Relaxed crystal structures

CoScCrO4 (Imma), relaxed in r2SCAN:
{"group": "Imma", "cell": {"a": 6.121, "b": 5.944, "c": 8.463}, "sites": [["Sc", "4d", 0.25, 0.25, 0.75], ["Cr", "4a", 0, 0, 0], ["Co", "4e", 0, 0.25, 0.3752], ["O", "8h", 0, 0.9863, 0.2354], ["O", "8i", 0.2223, 0.25, 0.998]]}

CoScCrO4 (P4122), relaxed in r2SCAN:
{"group": "P4_122", "cell": {"a": 6.012, "c": 8.504}, "sites": [["Sc", "4a", 0, 0.2639, 0], ["Cr", "4b", 0.5, 0.2592, 0], ["Co", "4c", 0.2488, 0.2488, 0.375], ["O", "8d", 0.9724, 0.2596, 0.2463], ["O", "8d", 0.5105, 0.2632, 0.234]]}

CoMnScSbO6 (R3), relaxed in r2SCAN:
{"group": "R3", "cell": {"a": 5.281, "c": 14.011}, "sites": [["Sb", "3a", 0, 0, 0.158], ["Co", "3a", 0, 0, 0.3685], ["Sc", "3a", 0, 0, 0.6556], ["Mn", "3a", 0, 0, 0.8722], ["O", "9b", 0.2807, 0.9809, 0.2521], ["O", "9b", 0.6735, 0.9747, 0.7553]]}

Co4Sc3GaCr4O16 (P2), relaxed in r2SCAN:
{"group": "P2", "cell": {"a": 5.969, "b": 5.999, "c": 8.456, "beta": 89.46}, "sites": [["Ga", "1a", 0, 0.2587, 0], ["Sc", "1b", 0, 0.736, 0.5], ["Sc", "2e", 0.7417, 0.0007, 0.2474], ["Cr", "1c", 0.5, 0.258, 0], ["Cr", "1d", 0.5, 0.7414, 0.5], ["Cr", "2e", 0.745, 0.4991, 0.2476], ["Co", "2e", 0.249, 0.2491, 0.3728], ["Co", "2e", 0.249, 0.749, 0.1234], ["O", "2e", 0.9791, 0.2616, 0.236], ["O", "2e", 0.0255, 0.7402, 0.7467], ["O", "2e", 0.7413, 0.9746, 0.4953], ["O", "2e", 0.2508, 0.0329, 1.0001], ["O", "2e", 0.514, 0.2626, 0.2338], ["O", "2e", 0.4872, 0.7374, 0.7365], ["O", "2e", 0.7374, 0.5094, 0.4835], ["O", "2e", 0.2512, 0.4796, 0.987]]}

Co4Sc3Cr2V3O16 (P2), relaxed in r2SCAN:
{"group": "P2", "cell": {"a": 5.998, "b": 6.009, "c": 8.455, "beta": 89.09}, "sites": [["V", "1a", 0, 0.2587, 0], ["Sc", "1b", 0, 0.7364, 0.5], ["Sc", "2e", 0.7429, -0.0013, 0.2474], ["Cr", "1c", 0.5, 0.2544, 0], ["Cr", "1d", 0.5, 0.7393, 0.5], ["V", "2e", 0.7469, 0.4954, 0.2456], ["Co", "2e", 0.2497, 0.2455, 0.374], ["Co", "2e", 0.2517, 0.7508, 0.1252], ["O", "2e", 0.9816, 0.2558, 0.2392], ["O", "2e", 0.0224, 0.7401, 0.7465], ["O", "2e", 0.7403, 0.9707, 0.4952], ["O", "2e", 0.2515, 0.0318, -0.0003], ["O", "2e", 0.5123, 0.2568, 0.2333], ["O", "2e", 0.4874, 0.7375, 0.7362], ["O", "2e", 0.7385, 0.5061, 0.4825], ["O", "2e", 0.2538, 0.4815, 0.9891]]}

Co2ScO2(BO3) (Pbam), relaxed in r2SCAN:
{"group": "Pbam", "cell": {"a": 9.302, "b": 12.438, "c": 3.132}, "sites": [["Co", "2a", 0, 0, 0], ["Co", "2d", 0, 0.5, 0.5], ["Co", "4g", 0.0037, 0.2827, 0], ["Sc", "4h", 0.2393, 0.1155, 0.5], ["B", "4h", 0.2775, 0.3602, 0.5], ["O", "4h", 0.8515, 0.0435, 0.5], ["O", "4g", 0.387, 0.0766, 0], ["O", "4h", 0.352, 0.2643, 0.5], ["O", "4g", 0.1024, 0.1437, 0], ["O", "4h", 0.6287, 0.1412, 0.5]]}

Co4Sc3Cr2V3O16 (P21), relaxed in r2SCAN:
{"group": "P2_1", "cell": {"a": 8.444, "b": 8.489, "c": 8.506, "beta": 89.47}, "sites": [["V", "2a", 0.6207, 0.1344, 0.1292], ["V", "2a", 0.8659, 0.3766, 0.1284], ["V", "2a", 0.3771, 0.1281, 0.371], ["Sc", "2a", 0.1217, 0.6333, 0.123], ["Sc", "2a", 0.1158, 0.372, 0.3762], ["Sc", "2a", 0.6238, 0.8721, 0.3688], ["Cr", "2a", 0.3756, 0.8826, 0.1205], ["Cr", "2a", 0.87, 0.6228, 0.3758], ["Co", "2a", 0.7494, 0.7528, 0.0008], ["Co", "2a", 0.002, 0.002, 0.2494], ["Co", "2a", 0.4967, 0.5047, 0.2465], ["Co", "2a", 0.7478, 0.2536, 0.5051], ["O", "2a", 0.8602, 0.141, 0.1246], ["O", "2a", 0.3706, 0.6458, 0.108], ["O", "2a", 0.6106, 0.8926, 0.1259], ["O", "2a", 0.1052, 0.3835, 0.1296], ["O", "2a", 0.1405, 0.877, 0.1117], ["O", "2a", 0.632, 0.3738, 0.1116], ["O", "2a", 0.874, 0.6132, 0.141], ["O", "2a", 0.3856, 0.1169, 0.1319], ["O", "2a", 0.6129, 0.123, 0.3651], ["O", "2a", 0.1086, 0.6185, 0.3691], ["O", "2a", 0.8692, 0.8585, 0.3782], ["O", "2a", 0.367, 0.3617, 0.38], ["O", "2a", 0.8719, 0.3903, 0.3668], ["O", "2a", 0.3778, 0.8927, 0.3556], ["O", "2a", 0.1396, 0.1278, 0.3895], ["O", "2a", 0.6342, 0.6287, 0.3885]]}

Co4Sc3Cr2V3O16 (P1), relaxed in r2SCAN:
{"group": "P1", "cell": {"a": 5.989, "b": 6.03, "c": 8.465, "alpha": 90.06, "beta": 88.88, "gamma": 89.74}, "sites": [["Co", "1a", 0, 0.26, 0], ["V", "1a", 0.7565, 0.4895, 0.2445], ["V", "1a", 0.2506, 0.4936, 0.7537], ["Sc", "1a", 0.0009, 0.7329, 0.5033], ["Sc", "1a", 0.7503, 0.0023, 0.2466], ["Sc", "1a", 0.2534, -0.0004, 0.7557], ["Cr", "1a", 0.504, 0.2505, 0.0026], ["Cr", "1a", 0.5011, 0.7377, 0.5017], ["Co", "1a", 0.2539, 0.2433, 0.378], ["Co", "1a", 0.7496, 0.2446, 0.6251], ["V", "1a", 0.261, 0.7426, 0.1247], ["Co", "1a", 0.7448, 0.7482, 0.8772], ["O", "1a", 0.9816, 0.2566, 0.2503], ["O", "1a", 0.0237, 0.2587, 0.7541], ["O", "1a", 0.0242, 0.7367, 0.7503], ["O", "1a", 0.9932, 0.7421, 0.2518], ["O", "1a", 0.7414, 0.9677, 0.4957], ["O", "1a", 0.2601, 0.968, 0.5077], ["O", "1a", 0.2678, 0.0081, 0.0031], ["O", "1a", 0.7454, 0.024, 0.0025], ["O", "1a", 0.5158, 0.2519, 0.2356], ["O", "1a", 0.4835, 0.2585, 0.768], ["O", "1a", 0.4835, 0.7325, 0.7361], ["O", "1a", 0.5155, 0.7354, 0.2623], ["O", "1a", 0.7403, 0.5077, 0.485], ["O", "1a", 0.2644, 0.5088, 0.5131], ["O", "1a", 0.2601, 0.4818, 0.9981], ["O", "1a", 0.7309, 0.4863, 0.0154]]}
